Relaxed point defects in CoNiSi4 (P4/mmm)

Each is one defect in a periodic cell, named by the atoms that it adds and removes. Nearby atoms may have rearranged, and its site needn't be the most stable one. Unless it was free, the lattice is the bulk crystal's, which may come from another functional.

Zn in place of one Co atom (Co9Ni10Si40Zn), relaxed in r2SCAN:
60
Lattice="3.7727 7.5453 -5.3296 3.7727 7.5453 5.3296 7.5453 -3.7727 5.3296" pbc="T T T"
Ni 5.657 5.66 -2.669
Ni 5.658 9.429 -2.669
Si 1.908 3.786 -1.31
Si 5.659 3.771 -1.311
Si 3.776 5.66 -1.296
Si 7.532 5.68 -1.31
Si 5.658 7.548 -1.296
Si 7.547 9.432 -1.311
Zn 0 0 0
Co 3.78 3.775 0
Co 7.546 3.782 0
Co 3.773 7.545 0
Co 7.543 7.553 0
Co 7.536 11.319 0
Si 3.79 1.899 1.308
Si 7.528 1.874 1.308
Si 1.908 3.786 1.31
Si 5.659 3.771 1.311
Si 3.776 5.66 1.296
Si 7.532 5.68 1.31
Si 5.658 7.548 1.296
Si 9.419 7.562 1.308
Si 7.547 9.432 1.311
Si 9.444 11.301 1.308
Si 1.99 0 1.381
Si 9.328 3.772 1.381
Si 11.318 5.762 1.381
Si 7.546 13.101 1.381
Ni 5.659 1.886 2.665
Ni 9.432 1.889 2.66
Ni 5.657 5.66 2.669
Ni 9.434 5.658 2.66
Ni 5.658 9.429 2.669
Ni 9.432 9.432 2.665
Si 7.545 -1.783 3.949
Si 3.773 5.556 3.949
Si 5.762 7.546 3.949
Si 13.101 11.318 3.949
Si 5.647 0.017 4.022
Si 7.544 1.886 4.018
Si 5.671 3.756 4.022
Si 9.433 3.77 4.034
Si 7.558 5.638 4.02
Si 11.315 5.658 4.034
Si 9.432 7.547 4.018
Si 13.183 7.532 4.02
Si 7.562 9.444 4.022
Si 11.301 9.419 4.022
Co 7.555 -0.001 5.33
Co 7.547 3.765 5.33
Co 7.544 7.536 5.33
Co 11.31 7.543 5.33
Si 7.544 1.886 6.641
Si 9.433 3.77 6.625
Si 7.558 5.638 6.639
Si 11.315 5.658 6.625
Si 9.432 7.547 6.641
Si 13.183 7.532 6.639
Ni 9.432 1.889 7.999
Ni 9.434 5.658 7.999

Zn in place of one Ni atom (Co10Ni9Si40Zn), relaxed in r2SCAN:
60
Lattice="3.7727 7.5453 -5.3296 3.7727 7.5453 5.3296 7.5453 -3.7727 5.3296" pbc="T T T"
Co 3.773 7.545 -5.328
Ni 5.656 5.653 -2.665
Zn 5.659 9.432 -2.665
Si 1.885 3.77 -1.322
Si 5.661 3.774 -1.308
Si 7.555 5.648 -1.313
Si 3.761 5.65 -1.313
Si 5.66 7.462 -1.257
Si 7.628 9.432 -1.257
Co 3.773 3.773 0.002
Co 7.545 3.773 0
Co 3.773 7.545 -0.002
Co 7.545 7.545 -0.002
Co 7.545 11.318 -0.002
Si 1.887 -0.083 1.257
Si 3.856 1.887 1.257
Si 7.544 1.888 1.308
Si 5.67 3.783 1.313
Si 9.421 3.763 1.313
Si 3.784 5.668 1.313
Si 7.546 5.657 1.308
Si 11.235 5.658 1.257
Si 5.661 7.548 1.322
Si 9.423 7.557 1.313
Si 7.543 9.433 1.322
Si 5.657 11.316 1.322
Si 9.433 11.319 1.308
Si 7.534 13.196 1.313
Ni 5.665 1.883 2.665
Ni 9.426 1.883 2.665
Ni 5.665 5.662 2.665
Ni 9.426 5.662 2.665
Ni 5.659 9.432 2.665
Ni 9.428 9.438 2.665
Si 7.548 -1.888 4.008
Si 5.668 -0.012 4.016
Si 7.544 1.888 4.022
Si 5.67 3.783 4.017
Si 9.421 3.763 4.017
Si 3.784 5.668 4.016
Si 7.546 5.657 4.022
Si 5.661 7.548 4.008
Si 9.423 7.557 4.016
Si 7.543 9.433 4.008
Si 11.308 9.443 4.017
Si 13.203 11.317 4.022
Si 11.235 5.658 4.073
Si 13.204 7.628 4.073
Co 7.545 0 5.332
Co 7.545 3.773 5.33
Co 7.545 7.545 5.332
Co 11.318 7.545 5.328
Si 9.431 0.083 6.586
Si 7.535 1.897 6.642
Si 9.43 3.772 6.638
Si 7.555 5.648 6.642
Si 9.44 7.534 6.643
Si 11.32 5.657 6.651
Ni 9.435 1.892 7.994
Ni 9.435 5.653 7.994

Zn in place of one Si atom (Co10Ni10Si39Zn), relaxed in r2SCAN:
60
Lattice="3.7727 7.5453 -5.3296 3.7727 7.5453 5.3296 7.5453 -3.7727 5.3296" pbc="T T T"
Ni 5.656 5.663 -2.659
Ni 5.729 9.431 -2.611
Si 5.659 3.773 -1.315
Si 3.773 5.664 -1.307
Si 7.544 5.66 -1.311
Si 5.657 7.543 -1.299
Si 7.576 9.424 -1.293
Si 5.66 11.314 -1.298
Co 3.774 3.771 -0.012
Co 7.544 3.774 -0.012
Co 3.77 7.54 0.016
Co 7.55 7.536 0.004
Co 7.554 11.303 0.012
Si 1.864 0.015 1.307
Si 3.773 1.892 1.31
Si 7.56 1.9 1.308
Si 5.659 3.773 1.294
Si 9.45 3.792 1.298
Si 3.758 5.645 1.308
Si 7.545 5.653 1.31
Zn 11.318 5.659 1.333
Si 5.661 7.536 1.313
Si 9.454 7.53 1.307
Si 7.556 9.415 1.316
Si 5.666 11.32 1.318
Si 9.432 11.318 1.322
Si 7.55 13.201 1.304
Ni 5.668 1.901 2.654
Ni 9.444 1.902 2.659
Ni 5.65 5.644 2.654
Ni 9.361 5.66 2.719
Ni 5.666 9.427 2.66
Ni 9.435 9.428 2.671
Si 7.545 -1.886 4.031
Si 5.658 0.008 4.009
Si 9.434 0.007 4.005
Si 7.554 1.921 4.001
Si 5.659 3.773 4.024
Si 9.43 3.777 4.031
Si 3.764 5.624 4.001
Si 7.515 5.667 4.036
Si 11.318 5.659 4.014
Si 5.66 7.537 4.009
Si 9.433 7.547 4.031
Si 7.546 9.43 4.019
Si 11.318 9.427 4.023
Si 13.202 11.311 4.005
Co 7.545 0.078 5.263
Co 7.537 3.788 5.342
Co 3.773 7.467 5.263
Co 7.541 7.555 5.334
Co 11.321 7.551 5.346
Si 9.413 -0.019 6.627
Si 7.54 1.89 6.633
Si 9.424 3.77 6.647
Si 7.535 5.676 6.646
Si 11.318 5.659 6.646
Si 9.429 7.554 6.643
Ni 9.419 1.871 7.988
Ni 9.425 5.663 7.99
